Relaxed structures: amorphous SiO2/HfO2 with an oxide layer of 75% Te and 25% Ti

Each slab has the added oxide between SiO2 below and HfO2 above. Learned potentials melted, quenched and relaxed it. DFT then relaxed only its middle, for up to 12 steps.

A slab (Hf24O112Si24Te6Ti2), relaxed in r2SCAN:
168
Lattice="10.5 0 0 0 10.5 0 0 0 30" pbc="T T F"
O 8.595 2.858 5.299
O 0.786 3.398 5.475
O 10.207 0.818 5.563
O 5.875 2.416 5.62
O 2.65 5.409 5.637
O 3.262 2.797 5.773
O 3.583 8.041 5.847
O 1.741 9.798 5.839
Si 10.053 2.413 5.901
O 4.184 0.282 6.059
Si 7.246 3.088 6.2
Si 2.167 3.931 6.178
Si 4.482 1.883 6.304
O 9.866 8.601 6.257
O 5.073 6.066 6.411
O 7.477 7.368 6.449
Si 3.209 9.513 6.434
Si 0.245 10.005 6.373
O 7.181 4.684 6.482
Si 3.532 6.531 6.451
Si 6.567 6.095 6.985
Si 8.673 8.107 7.281
O 10.048 2.59 7.511
O 7.49 2.323 7.609
O 2.063 4.099 7.813
O 4.572 2.184 7.893
O 2.935 6.519 7.971
O 3.147 9.309 8.037
O 0.291 10.341 7.963
O 8.343 9.506 8.076
Si 8.811 2.454 8.531
O 6.499 6.269 8.606
O 8.938 7.068 8.55
Si 2.335 5.307 8.883
Si 9.527 10.202 8.973
O 8.988 1.146 9.443
Si 4.597 1.739 9.447
O 4.532 0.139 9.645
O 8.953 3.713 9.575
Si 7.685 6.777 9.594
Si 3.505 9.403 9.592
O 1.091 5.858 9.736
O 3.531 4.917 9.908
O 5.992 2.214 10.159
O 4.285 8.144 10.229
O 9.956 9.385 10.257
O 3.336 2.26 10.352
O 2.118 9.531 10.396
O 6.914 7.901 10.456
O 8.178 5.807 10.808
Si 5.483 7.737 11.239
Si 0.753 9.223 11.207
Si 1.065 6.199 11.338
O 6.908 0.031 11.404
Te 8.914 4.203 11.429
Si 3.829 5.268 11.47
Si 6.329 1.534 11.63
O 5.159 6.179 11.634
O 0.598 7.681 11.655
O 0.065 5.034 11.909
Si 3.529 2.353 11.982
O 2.517 6.047 12.008
O 3.945 3.9 12.316
O 4.856 1.503 12.369
O 7.474 2.407 12.371
O 0.69 10.251 12.406
O 5.599 8.64 12.576
O 2.222 1.892 12.782
Si 6.847 9.68 12.811
O 8.161 8.787 13.153
Si 0.995 0.989 13.421
O 10.14 1.908 13.387
O 6.789 0.379 13.895
Ti 8.365 1.582 14.012
O 10.419 8.279 14.463
Si 8.945 8.935 14.587
O 1.485 0.307 14.808
O 3.276 8.351 14.83
O 9.09 0.052 14.897
O 8.074 2.949 15.128
O 4.14 5.572 15.181
Te 5.169 3.954 15.469
Hf 1.409 8.911 15.61
O 8.118 8.179 15.771
Te 3.892 7.223 16.208
O 3.98 3.091 16.547
O 6.385 4.691 16.728
O 2.111 7 16.656
O 9.121 5.254 16.83
Ti 8.176 3.707 16.898
Te 3.328 0.909 17.051
O 10.496 8.719 17.098
O 6.844 1.926 17.253
Hf 8.967 7.19 17.286
O 9.348 2.299 17.424
O 2.399 9.706 17.38
Te 8.395 0.643 17.465
O 1.813 1.766 17.63
O 7.53 7.026 18.63
O 4.368 0.968 18.736
O 7.601 3.854 18.886
O 4.725 6.789 18.892
O 9.911 0.331 18.961
Hf 0.81 9.103 19.004
O 7.364 0.339 19.089
O 9.958 7.462 19.1
O 5.066 3.833 19.186
O 2.242 3.86 19.189
Hf 6.267 2.179 19.27
O 10.334 3.859 19.319
Hf 6.243 5.551 19.306
Hf 1.059 2.076 19.523
Te 1.095 5.434 19.529
O 2.149 7.865 19.717
O 1.869 0.128 19.88
Hf 3.809 7.3 20.573
Hf 8.732 0.202 20.726
Hf 3.657 0.436 20.678
Hf 3.695 3.84 20.663
Hf 8.827 3.812 20.668
Hf 8.708 7.42 20.682
O 7.671 2.136 20.787
O 7.708 5.58 20.815
O 2.501 5.579 20.906
O 7.662 9.029 20.938
O 2.503 2.195 20.962
O 4.566 9.14 21.031
O 10.236 9.136 21.032
O 5.03 2.006 21.054
O 10.198 2.024 21.112
O 5.062 5.574 21.117
O 10.321 5.614 21.081
O 3.849 0.338 22.773
O 9.1 0.344 22.767
O 3.845 3.841 22.771
O 9.094 3.843 22.768
O 3.848 7.342 22.774
O 9.097 7.335 22.77
O 1.125 0.337 22.969
O 6.377 0.338 22.96
O 1.123 3.838 22.973
O 6.373 3.838 22.961
O 1.125 7.332 22.972
O 6.375 7.339 22.962
Hf 0.01 2.087 23.255
Hf 5.259 2.087 23.252
Hf 0.009 5.585 23.261
Hf 5.258 5.588 23.25
Hf 0.012 9.085 23.254
Hf 5.258 9.088 23.255
Hf 2.596 0.335 24.358
Hf 7.846 0.338 24.35
Hf 2.597 3.836 24.359
Hf 7.843 3.837 24.352
Hf 2.596 7.334 24.361
Hf 7.844 7.337 24.353
O 3.889 2.087 24.724
O 9.137 2.09 24.723
O 3.892 5.588 24.727
O 9.138 5.587 24.732
O 3.89 9.09 24.73
O 9.138 9.091 24.721
O 1.448 2.086 24.785
O 6.696 2.088 24.778
O 1.449 5.585 24.791
O 6.697 5.588 24.776
O 1.447 9.084 24.783
O 6.697 9.088 24.779

A slab (Hf24O112Si24Te6Ti2), relaxed in r2SCAN:
168
Lattice="10.5 0 0 0 10.5 0 0 0 30" pbc="T T F"
O 2.804 2.815 5.383
O 8.186 3.61 5.364
O 5.684 2.677 5.53
O 4.209 0.537 5.594
O 9.304 6.249 5.621
O 7.726 0.898 5.748
O 0.268 4.088 5.704
O 0.856 7.983 5.806
Si 4.201 2.12 5.956
Si 7.235 2.443 6.039
Si 9.264 4.665 6.037
O 8.827 8.846 6.047
O 6.186 9.282 6.026
O 3.549 8.567 6.114
Si 1.425 3.113 6.275
Si 9.853 7.605 6.357
Si 4.667 9.713 6.415
Si 7.643 9.903 6.44
O 0.707 1.694 6.668
Si 2.077 8.446 6.789
O 1.689 9.894 7.394
O 4.124 2.274 7.562
O 8.797 4.752 7.592
O 7.365 2.613 7.661
O 1.978 3.761 7.66
Si 0.971 0.713 7.951
O 2.145 7.383 8.022
O 10.065 7.369 7.983
O 4.688 10.034 8.003
O 7.71 10.076 8.05
Si 2.926 2.761 8.529
Si 7.881 3.848 8.579
O 10.11 0.345 8.714
O 1.993 1.491 8.959
Si 0.854 7.152 8.986
O 6.596 4.56 9.218
Si 8.641 10.455 9.303
Si 4.683 10.073 9.588
O 8.914 3.447 9.749
O 3.53 3.606 9.731
O 0.933 5.703 9.726
O 4.666 1.084 10.182
O 7.889 1.091 10.199
O 0.81 8.197 10.243
O 8.788 9.218 10.336
O 3.41 9.324 10.28
O 5.969 9.348 10.286
O 6.169 6.785 10.384
Si 6.474 5.247 10.678
Si 8.978 3.872 11.311
Si 3.778 3.953 11.275
Si 1.081 5.294 11.301
Si 6.039 8.08 11.304
O 5.228 4.621 11.48
O 7.883 5.07 11.473
O 0.015 4.154 11.666
O 2.576 4.897 11.735
Si 4.654 1.327 11.801
Si 7.697 1.354 11.799
Si 0.783 8.079 11.876
Si 3.515 9.147 11.908
Si 8.597 9.149 11.951
O 6.171 1.606 12.238
O 3.746 2.602 12.159
O 8.545 2.64 12.243
O 4.669 8.031 12.181
O 0.739 6.529 12.257
O 7.334 8.188 12.262
O 2.091 8.777 12.508
O 4.034 0.041 12.555
O 8.28 0.09 12.589
O 9.999 8.724 12.578
O 9.276 5.648 14.703
O 6.385 5.989 14.965
Te 10.082 1.029 15.292
Te 5.855 7.945 15.422
Te 0.747 5.114 15.455
O 7.99 0.354 15.554
O 1.162 6.937 15.628
O 1.415 1.541 15.696
O 7.234 3.175 15.77
O 4.043 7.261 15.796
Te 5.358 3.39 15.885
O 0.249 9.848 15.919
Te 8.005 5.813 16.075
O 7.791 7.72 16.073
Te 2.123 10.279 16.536
O 2.451 5.012 16.567
Ti 7.545 1.426 16.839
O 5.456 1.761 16.924
Ti 2.662 6.778 16.922
O 9.534 1.76 16.968
O 10.269 4.883 17.018
O 5.304 4.772 17.086
O 5.644 8.825 17.07
O 1.823 8.608 17.484
O 1.833 0.526 18.247
O 7.232 0.507 18.407
O 3.938 6.795 18.64
O 1.394 6.577 18.683
O 1.336 3.289 18.808
O 6.647 3.263 18.842
O 6.518 6.663 18.838
O 9.346 6.79 18.809
O 9.782 10.193 18.89
Hf 0.121 1.656 19.038
O 4.129 3.206 18.985
O 9.335 3.278 18.971
Hf 0.152 8.353 18.982
Hf 5.328 8.362 18.994
O 4.396 10.271 18.955
Hf 0.125 4.945 19.104
Hf 5.431 1.583 19.176
Hf 5.432 4.92 19.153
O 6.912 8.717 20.212
Hf 2.718 6.729 20.335
Hf 7.983 6.781 20.319
O 1.625 8.621 20.314
Hf 2.859 10.321 20.322
Hf 8.171 10.328 20.271
Hf 2.677 3.241 20.35
Hf 7.959 3.264 20.404
O 1.574 1.422 20.531
O 1.583 5.015 20.625
O 6.858 5.007 20.649
O 6.838 1.452 20.672
O 4.105 1.496 20.828
O 9.41 1.511 20.765
O 4.114 5.116 20.752
O 9.367 5.084 20.783
O 4.121 8.426 20.761
O 9.399 8.476 20.767
O 2.984 3.264 22.452
O 8.235 3.272 22.455
O 2.989 6.77 22.451
O 8.237 6.769 22.457
O 2.987 10.276 22.456
O 8.239 10.269 22.456
O 5.513 3.268 22.649
O 0.265 6.768 22.645
O 5.517 10.27 22.646
O 0.263 3.27 22.651
O 5.515 6.771 22.653
O 0.265 10.269 22.653
Hf 4.398 1.518 22.939
Hf 9.651 1.519 22.939
Hf 4.402 5.019 22.935
Hf 9.649 5.019 22.94
Hf 4.403 8.521 22.937
Hf 9.651 8.518 22.94
Hf 1.736 3.268 24.039
Hf 6.984 3.268 24.039
Hf 1.737 6.767 24.035
Hf 6.987 6.768 24.043
Hf 1.737 10.269 24.041
Hf 6.986 10.269 24.039
O 3.03 1.52 24.415
O 8.278 1.521 24.41
O 3.031 5.018 24.405
O 8.28 5.021 24.415
O 3.031 8.521 24.407
O 8.281 8.519 24.413
O 0.588 1.52 24.467
O 5.837 1.518 24.466
O 0.59 5.022 24.465
O 5.839 5.019 24.464
O 0.59 8.516 24.466
O 5.84 8.522 24.467

A slab (Hf24O112Si24Te6Ti2), relaxed in r2SCAN:
168
Lattice="10.5 0 0 0 10.5 0 0 0 30" pbc="T T F"
O 7.322 1.73 5.356
O 6.641 9.567 5.436
O 9.236 10.458 5.465
O 7.495 7.1 5.622
O 0.609 8.67 5.581
O 7.77 4.581 5.674
O 1.306 0.767 5.825
Si 7.697 0.242 5.908
O 10.034 6.24 5.888
O 4.83 7.526 6.024
O 2.22 6.694 6.082
Si 0.179 10.134 6.119
Si 6.352 8.117 6.168
O 3.028 2.708 6.295
Si 7.357 3.101 6.263
Si 8.454 5.959 6.264
O 4.219 4.967 6.384
Si 0.727 7.261 6.382
Si 3.73 6.478 6.648
O 5.844 3.1 6.88
Si 1.938 1.7 6.997
Si 4.263 3.494 7.051
O 8.655 2.882 7.191
O 7.672 0.173 7.543
O 0.143 10.117 7.75
O 0.671 2.4 7.798
O 6.643 8.289 7.751
O 8.443 6.073 7.897
O 0.541 7.594 7.982
O 2.887 0.908 8.083
O 3.634 6.554 8.246
Si 9.725 2.888 8.379
O 3.903 3.24 8.643
Si 7.491 9.409 8.552
Si 0.024 8.908 8.83
O 10.012 4.357 9.013
O 8.923 8.902 9.08
Si 3.464 1.808 9.334
Si 8.904 5.493 9.288
O 9.097 1.986 9.569
O 4.123 8.815 9.6
Si 3.805 7.22 9.705
O 6.623 9.758 9.836
O 4.684 0.942 9.905
O 7.639 4.88 10.097
O 9.487 6.678 10.192
O 0.814 9.022 10.268
Si 5.099 9.928 10.313
O 2.356 6.945 10.385
O 2.414 2.079 10.544
O 4.91 6.552 10.699
Si 9.037 1.923 11.181
Si 1.5 7.929 11.306
O 8.423 0.491 11.574
O 0.03 2.133 11.72
Si 7.636 4.601 11.697
Si 9.319 6.99 11.768
O 8.106 3.069 11.89
O 5.06 9.775 11.889
Si 1.625 2.105 11.96
O 8.542 8.36 12.083
O 0.35 7.208 12.198
O 6.185 4.9 12.311
Si 5.137 6.149 12.264
O 8.654 5.667 12.42
O 2.465 8.347 12.567
Si 8.467 9.851 12.714
O 1.94 3.457 12.798
O 1.901 0.794 12.887
O 3.788 5.594 12.935
O 5.795 7.403 13.115
O 7.155 9.883 13.661
O 9.719 10.247 13.657
Te 5.377 9.181 13.764
Ti 2.693 4.571 13.989
Si 2.199 7.752 14.088
Ti 0.903 0.077 14.252
O 1.665 6.238 14.341
O 3.664 7.743 14.819
O 1.313 8.882 14.833
O 3.858 3.593 14.893
Te 7.688 2.668 15.458
O 0.914 1.232 15.591
O 5.913 8.8 15.742
O 9.16 3.913 15.91
O 6.06 1.476 15.989
O 1.269 4.298 16.028
O 8.771 1.545 16.547
O 6.598 3.893 16.506
Te 0.586 6.019 16.521
Hf 0.075 2.674 16.706
Hf 4.66 3.094 16.671
Te 4.028 7.378 16.731
O 2.144 7.011 17.011
Hf 5.508 10.325 17.051
O 3.836 1.37 17.32
O 3.784 9.12 17.261
Te 9.081 9.576 17.322
O 3.633 4.591 17.426
O 7.356 9.963 17.943
Te 7.757 5.237 18.123
O 9.311 7.898 18.144
O 0.226 5.661 18.347
O 6.004 5.824 18.466
O 10.088 -0.001 18.588
O 0.349 2.91 18.574
O 5.187 3.042 18.918
O 5.198 10.447 19.041
O 7.838 3.686 19.136
O 4.078 6.835 19.285
Hf 3.704 1.324 19.371
Hf 3.91 4.714 19.351
O 8.047 6.204 19.826
O 1.33 8.054 19.802
O 2.74 3.04 19.886
Hf 10.014 6.962 19.914
O 2.342 0.106 19.971
Hf 0.827 3.502 20.409
Hf 6.073 6.957 20.353
O 7.208 8.539 20.384
Hf 0.486 10.288 20.392
O 7.583 1.398 20.542
Hf 6.497 3.017 20.506
O 2.356 5.389 20.546
Hf 6.47 10.306 20.555
Hf 2.8 7.296 20.747
O 5.315 4.983 20.942
O 4.998 1.546 21.02
O 0.013 1.665 20.995
O 10.216 5.128 20.962
O 9.869 8.671 21.045
O 4.665 8.419 21.076
O 0.976 3.332 22.638
O 6.224 3.337 22.631
O 0.978 6.838 22.637
O 6.226 6.834 22.629
O 0.977 10.334 22.642
O 6.227 10.334 22.631
O 3.695 3.335 22.823
O 8.95 3.336 22.831
O 3.7 6.836 22.831
O 8.948 6.838 22.826
O 3.699 10.338 22.824
O 8.952 10.335 22.831
Hf 4.815 1.587 23.11
Hf 10.067 1.586 23.123
Hf 4.813 5.085 23.113
Hf 10.063 5.088 23.116
Hf 4.816 8.587 23.111
Hf 10.067 8.585 23.122
Hf 2.229 3.334 24.221
Hf 7.476 3.335 24.218
Hf 2.229 6.835 24.222
Hf 7.476 6.835 24.216
Hf 2.234 10.335 24.223
Hf 7.479 10.334 24.217
O 0.935 1.587 24.599
O 3.379 1.585 24.64
O 6.183 1.588 24.584
O 8.624 1.585 24.644
O 0.931 5.09 24.589
O 3.373 5.081 24.642
O 6.179 5.086 24.588
O 8.621 5.088 24.64
O 0.937 8.584 24.597
O 3.379 8.588 24.64
O 6.183 8.586 24.585
O 8.625 8.583 24.644

A slab (Hf24O112Si24Te6Ti2), relaxed in r2SCAN:
168
Lattice="10.5 0 0 0 10.5 0 0 0 30" pbc="T T F"
O 2.17 0.05 5.348
O 9.89 1.242 5.307
O 4.675 0.869 5.373
O 7.197 1.579 5.55
O 4.207 8.718 5.709
O 5.341 3.475 5.828
Si 0.76 0.581 6
Si 3.661 10.243 5.977
Si 5.706 1.906 6.093
O 4.379 6.017 6.087
O 2.787 3.875 6.189
Si 8.631 1.666 6.3
Si 4.265 4.461 6.542
Si 4.683 7.5 6.699
O 0.191 9.733 6.707
O 1.183 1.843 6.925
O 8.65 3.185 6.889
O 0.354 4.46 6.858
O 6.298 7.531 6.961
Si 1.56 3.396 7.137
O 8.454 5.859 7.264
O 8.646 0.603 7.542
Si 9.352 4.511 7.493
O 3.704 10.429 7.603
O 5.608 1.663 7.71
Si 7.62 7.162 7.848
O 8.622 8.437 7.845
Si 9.533 9.768 7.849
O 3.813 7.754 8.055
O 4.452 4.374 8.166
Si 4.726 0.668 8.633
O 2.054 3.38 8.682
O 9.582 4.357 9.089
Si 3.243 4.308 9.278
O 2.603 5.788 9.3
O 5.694 10.076 9.348
O 10.275 10.051 9.273
O 7.119 6.799 9.366
Si 3.329 7.206 9.472
O 3.841 1.381 9.768
O 0.021 6.687 10.027
O 2.244 8.127 10.227
Si 10.144 5.139 10.375
O 4.635 7.032 10.381
O 3.849 3.979 10.732
Si 6.203 7.031 10.681
Si 0.2 10.304 10.817
O 1.703 0.428 11.034
Si 5.847 9.93 10.965
O 0.855 4.385 11.121
Si 0.948 7.556 11.052
Si 3.279 0.783 11.181
O 6.542 8.506 11.306
O 6.874 0.57 11.445
O 8.999 5.261 11.542
O 9.575 0.681 11.57
O 0.155 8.868 11.551
O 4.327 10.072 11.56
O 8.173 2.833 11.75
O 6.4 5.965 11.86
Si 8.172 1.268 12.087
O 3.551 1.909 12.307
Si 3.824 3.505 12.28
O 1.292 6.699 12.368
Si 8.766 4.062 12.624
Ti 1.098 4.942 12.932
O 5.185 3.962 13.036
O 2.677 4.154 13.191
Si 6.203 5.192 13.28
O 10.129 3.812 13.429
O 7.951 1.198 13.71
O 7.638 4.553 13.669
Te 7.958 7.768 13.876
O 9.256 9.212 14.141
O 6.758 9.123 14.32
O 5.969 6.297 14.45
O 1.021 5.53 14.826
Te 8.242 0.047 15.165
O 10.047 0.883 15.295
O 8.21 7.146 15.648
Te 0.832 10.133 15.976
Te 0.828 4.285 16.197
O 4.43 0.779 16.539
Hf 6.186 6.689 16.537
O 4.147 6.809 16.614
O 9.88 9.205 16.794
O 9.956 5.237 16.994
O 1.507 7.639 17.133
O 1.47 0.831 17.198
O 2.29 5.008 17.18
O 6.147 8.708 17.221
O 6.464 4.963 17.318
Hf 9.713 7.202 17.318
Te 4.934 2.59 17.362
Si 2.751 6.585 17.385
Te 4.425 9.619 17.445
O 6.577 1.683 17.588
O 7.905 7.091 18.175
O 3.503 2.286 18.656
O 0.532 2.87 19.042
O 2.973 6.853 18.988
O 2.923 9.932 19.063
O 5.373 10.109 19.077
O 5.591 3.321 19.193
O 10.486 7.078 19.169
Hf 1.668 1.276 19.315
Hf 6.875 5.009 19.337
O 5.652 6.748 19.292
O 0.421 10.068 19.323
O 7.977 10.27 19.26
O 8.171 3.357 19.455
Hf 6.944 8.489 19.46
Hf 7.104 1.592 19.615
Hf 1.613 8.364 19.589
O 8.299 5.703 20.539
Hf 9.873 3.145 20.625
Hf 4.2 3.12 20.736
O 3.203 4.789 20.724
Hf 4.22 6.498 20.729
O 8.503 8.315 20.745
Hf 9.502 10.137 20.744
Hf 4.201 10.091 20.817
O 3.102 1.355 20.913
Ti 9.735 6.623 20.897
O 8.573 1.46 20.999
O 3.137 8.322 21.018
O 5.715 1.397 21.109
O 5.727 4.891 21.149
O 0.528 1.411 21.154
O 0.233 4.983 21.195
O 5.75 8.594 21.162
O 0.478 8.372 21.263
O 4.568 3.169 22.844
O 9.819 3.163 22.84
O 4.561 6.678 22.848
O 9.813 6.673 22.841
O 4.559 10.176 22.845
O 9.809 10.173 22.839
O 1.847 3.17 23.033
O 7.096 3.171 23.032
O 1.839 6.672 23.04
O 7.088 6.674 23.042
O 1.837 10.174 23.039
O 7.087 10.172 23.041
Hf 0.725 1.422 23.325
Hf 5.975 1.423 23.328
Hf 0.73 4.918 23.323
Hf 5.979 4.92 23.329
Hf 0.724 8.423 23.326
Hf 5.972 8.424 23.333
Hf 3.312 3.171 24.427
Hf 8.563 3.168 24.424
Hf 3.31 6.673 24.43
Hf 8.563 6.671 24.426
Hf 3.308 10.174 24.43
Hf 8.56 10.171 24.426
O 4.603 1.423 24.802
O 9.853 1.417 24.799
O 4.607 4.922 24.798
O 9.858 4.917 24.792
O 4.602 8.428 24.805
O 9.854 8.423 24.796
O 2.161 1.426 24.854
O 7.413 1.424 24.854
O 2.166 4.92 24.853
O 7.419 4.919 24.853
O 2.161 8.423 24.853
O 7.414 8.422 24.856

A slab (Hf24O112Si24Te6Ti2), relaxed in r2SCAN:
168
Lattice="10.5 0 0 0 10.5 0 0 0 30" pbc="T T F"
O 2.688 8.373 5.343
O 8.114 7.74 5.44
O 5.634 8.903 5.382
O 8.917 5.226 5.675
O 0.233 7.231 5.664
O 9.83 2.774 5.887
O 2.514 5.866 6.013
Si 4.132 8.754 6.045
O 7.098 3.295 6.091
Si 9.237 6.753 6.103
O 1.936 1.716 6.163
Si 1.753 7.309 6.19
Si 7.04 8.724 6.187
O 4.945 4.82 6.333
O 4.581 2.198 6.352
Si 8.638 3.799 6.388
O 7.721 10.191 6.406
Si 0.407 1.832 6.714
O 3.812 10.216 6.652
O 10.269 0.332 6.759
Si 5.612 3.394 6.756
Si 3.354 1.25 6.864
Si 3.883 5.871 6.908
O 4.424 7.41 6.933
Si 8.854 0.055 7.518
O 9.16 6.843 7.726
O 6.888 8.104 7.708
O 1.863 7.658 7.81
O 8.757 3.938 8.015
O 0.353 2.418 8.253
O 3.043 1.366 8.432
O 8.46 1.379 8.368
O 5.71 3.415 8.361
O 3.432 5.638 8.463
Si 8.254 7.881 8.58
O 9.001 9.326 8.563
Si 9.342 2.672 8.846
Si 2.546 6.866 9.088
Si 5.4 4.012 9.85
O 1.326 6.207 9.874
Si 3.693 1.505 9.976
O 5.356 5.674 9.973
O 3.493 7.688 10.041
O 8.179 7.355 10.086
O 4.998 0.527 10.315
O 4.1 3.078 10.253
O 9.215 2.988 10.408
O 5.754 8.493 10.4
Si 4.927 7.121 10.58
O 6.552 3.717 10.928
O 2.65 1 11.098
O 1.079 3.945 11.252
Si 0.944 5.576 11.296
Si 5.478 9.82 11.309
O 9.85 5.819 11.425
Si 8.834 7.074 11.546
Si 10.338 2.99 11.598
O 0.265 1.472 11.739
O 9.773 8.313 12.033
O 6.905 9.872 12.079
O 4.779 6.964 12.175
Si 1.66 0.96 12.375
Ti 7.639 3.379 12.353
O 1.877 6.156 12.464
O 7.625 6.652 12.529
O 4.366 9.686 12.57
O 7.353 1.704 12.743
O 9.437 3.431 12.848
O 1.223 9.988 12.917
Si 7.559 0.207 13.309
Te 3.82 5.705 13.32
Si 10.302 9.243 13.254
O 2.157 2.001 13.528
O 9.108 10.304 13.535
O 7.335 4.126 13.961
O 3.298 7.369 14.237
Te 4.734 8.726 14.238
O 9.469 5.88 14.298
Ti 7.295 6.082 14.285
O 5.443 5.967 14.433
O 0.617 4.003 14.615
O 0.044 8.366 14.611
O 6.731 0.059 14.684
Si 1.908 3.054 14.784
O 3.122 4.15 14.928
Te 0.645 6.513 14.861
O 7.467 7.72 15.169
Hf 9.175 3.849 15.289
O 3.755 9.736 15.466
O 8.946 1.893 15.59
O 1.528 2.065 16.032
Te 5.212 3.606 15.996
O 7.819 5.357 16.082
O 4.081 2.148 16.369
Hf 7.59 0.699 16.477
O 0.267 6.439 16.685
O 6.623 2.505 16.763
Te 8.182 7.359 16.889
O 10.152 3.892 17.12
Hf 3.734 0.39 17.173
O 7.628 9.22 17.249
O 4.907 4.613 17.517
O 5.725 0.316 17.659
Te 0.512 2.162 17.69
O 6.607 7.081 17.925
O 2.006 0.791 18.12
O 8.1 1.008 18.408
Hf 0.759 5.386 18.447
O 1.696 3.496 18.527
O 2.174 6.747 18.515
O 7.166 3.873 18.846
Hf 5.957 8.992 18.813
Hf 6.299 2.079 18.929
O 3.874 9.767 18.899
Hf 5.884 5.534 19.194
O 4.403 2.311 19.398
O 9.668 5.401 19.531
O 4.974 7.435 19.674
O 0.084 10.242 19.743
O 9.697 2.344 20.045
Hf 2.063 10.438 20.013
Hf 8.844 0.483 20.241
O 4.264 5.074 20.189
Hf 3.074 6.92 20.235
O 7.154 9.502 20.201
Hf 2.997 3.469 20.26
Hf 8.572 3.965 20.322
O 1.791 5.231 20.619
O 7.162 1.905 20.717
O 1.95 1.805 20.774
O 7.051 5.371 20.781
O 2.042 8.614 20.758
O 3.102 0.081 22.381
O 8.351 0.082 22.38
O 3.097 3.59 22.378
O 8.348 3.582 22.38
O 3.103 7.082 22.378
O 8.352 7.085 22.377
O 0.575 0.084 22.575
O 5.825 0.083 22.572
O 0.572 3.583 22.575
O 5.822 3.584 22.574
O 0.578 7.086 22.57
O 5.827 7.085 22.577
Hf 1.688 1.834 22.864
Hf 6.939 1.834 22.864
Hf 1.69 5.335 22.862
Hf 6.939 5.334 22.863
Hf 1.694 8.835 22.864
Hf 6.943 8.834 22.865
Hf 4.359 0.082 23.962
Hf 9.606 0.081 23.963
Hf 4.351 3.584 23.961
Hf 9.602 3.582 23.964
Hf 4.356 7.084 23.964
Hf 9.609 7.084 23.959
O 3.062 1.839 24.333
O 8.311 1.835 24.337
O 3.059 5.337 24.338
O 8.312 5.337 24.334
O 3.067 8.833 24.338
O 8.318 8.835 24.337
O 0.252 1.833 24.391
O 5.502 1.832 24.387
O 0.252 5.334 24.385
O 5.501 5.333 24.388
O 0.258 8.832 24.387
O 5.508 8.835 24.389
